Relaxed surfaces of MoWO6 (P21)

Miller indices refer to the conventional cell with roughly a = 5.3 Å, b = 5.2 Å, c = 7.7 Å, beta = 90.2°. A slab's termination, or an adsorbate's site, needn't be the most stable one. Unless it was free, the lattice is the bulk crystal's, which may come from another functional.

A (102) slab (8 Mo, 48 O and 8 W atoms), relaxed in r2SCAN+U:
64
Lattice="5.1711 0 0 0 13.1265 0 0 0 26.985" pbc="T T F"
O 0.028 0.577 6.959
O 4.847 7.184 7.058
O 2.127 4.674 8.047
O 3.042 11.295 8.084
O 1.664 8.891 8.269
W 0.016 1.294 8.499
O 4.049 2.719 8.528
Mo 0.183 7.824 8.522
O 1.653 1.991 8.856
O 4.102 8.911 9.178
W 2.564 3.694 9.349
Mo 2.578 10.248 9.295
O 4.777 0.074 9.72
O 0.473 6.514 9.677
O 1.133 11.01 9.986
O 3.722 4.766 10.268
O 1.108 4.052 10.52
O 3.71 10.964 10.735
O 2.164 8.695 11.084
O 3.069 2.231 11.173
W 0.055 5.35 11.408
Mo 5.084 11.923 11.42
O 1.56 13.111 11.551
O 4.067 6.845 11.832
O 1.498 6.228 12.129
Mo 2.489 1.231 12.449
O 4.139 13.096 12.353
W 2.624 7.808 12.497
O 0.447 10.84 12.666
O 4.786 4.364 12.782
O 1.148 2.178 13.114
O 3.707 9.038 13.354
O 1.121 8.356 13.631
O 3.733 2.089 13.871
O 2.2 13.029 14.203
O 3.032 6.554 14.319
Mo 5.074 3.036 14.536
W 0.038 9.586 14.488
O 1.553 4.298 14.632
O 4.084 11.165 14.856
O 1.481 10.548 15.153
O 4.145 4.283 15.434
Mo 2.498 5.47 15.565
W 2.641 12.043 15.577
O 0.483 2.036 15.812
O 4.75 8.699 15.901
O 1.125 6.429 16.25
O 3.693 0.215 16.465
O 1.137 12.628 16.717
O 3.719 6.383 16.999
O 2.192 4.193 17.265
O 3.059 10.88 17.308
W 5.149 0.574 17.636
Mo 5.164 7.145 17.69
O 1.516 8.482 17.807
O 4.238 2.276 18.129
O 1.463 1.548 18.457
W 2.601 2.973 18.486
Mo 2.768 9.57 18.463
O 4.249 8.502 18.716
O 0.456 6.099 18.901
O 4.713 12.72 18.938
O 2.261 10.21 19.927
O 2.614 3.69 20.026

A (10-2) slab (8 Mo, 48 O and 8 W atoms), relaxed in r2SCAN+U:
64
Lattice="5.1711 0 0 0 13.0765 0 0 0 27.0569" pbc="T T F"
O 2.947 6.016 7.024
O 2.619 12.724 7.042
O 0.539 8.608 8.037
O 4.81 1.911 8.167
O 1.014 4.325 8.35
W 2.479 5.408 8.539
O 3.751 10.519 8.516
Mo 2.622 11.96 8.534
O 0.99 11.287 8.856
O 3.773 4.342 9.206
Mo 0.046 9.552 9.32
W 0.037 2.985 9.405
O 2.197 6.76 9.656
O 3.044 0.045 9.801
O 1.588 2.262 10.075
O 4.157 8.464 10.246
O 1.583 9.245 10.501
O 4.144 2.282 10.796
O 0.512 4.563 11.142
O 4.769 10.994 11.19
Mo 2.511 7.954 11.402
W 2.644 1.332 11.454
O 1.111 0.174 11.657
O 3.758 6.378 11.826
O 1.168 7.066 12.117
O 3.72 0.172 12.394
Mo 5.09 5.419 12.518
W 0.05 11.987 12.528
O 2.233 2.431 12.752
O 3.067 8.886 12.754
O 1.514 11.056 13.173
O 4.152 4.178 13.383
O 1.566 4.942 13.674
O 4.1 11.141 13.883
O 0.482 0.234 14.303
O 4.818 6.688 14.305
Mo 2.505 3.701 14.539
W 2.635 10.209 14.529
O 1.134 8.947 14.663
O 3.754 2.054 14.94
O 1.172 2.742 15.23
O 3.697 8.946 15.4
W 0.059 7.787 15.603
Mo 5.096 1.165 15.655
O 3.098 4.556 15.915
O 2.183 11.202 15.867
O 1.558 6.837 16.261
O 4.168 12.951 16.556
O 1.571 0.656 16.811
O 4.173 6.858 16.982
O 0.459 9.074 17.256
O 4.782 2.36 17.4
W 2.622 6.135 17.652
Mo 2.631 12.644 17.737
O 1.187 4.778 17.851
O 3.576 10.909 18.201
W 5.065 3.711 18.518
Mo 0.037 10.236 18.523
O 1.166 11.678 18.541
O 3.6 4.795 18.707
O 2.224 7.209 18.89
O 3.125 0.511 19.02
O 0.361 3.104 20.033
O 0.033 9.472 20.015
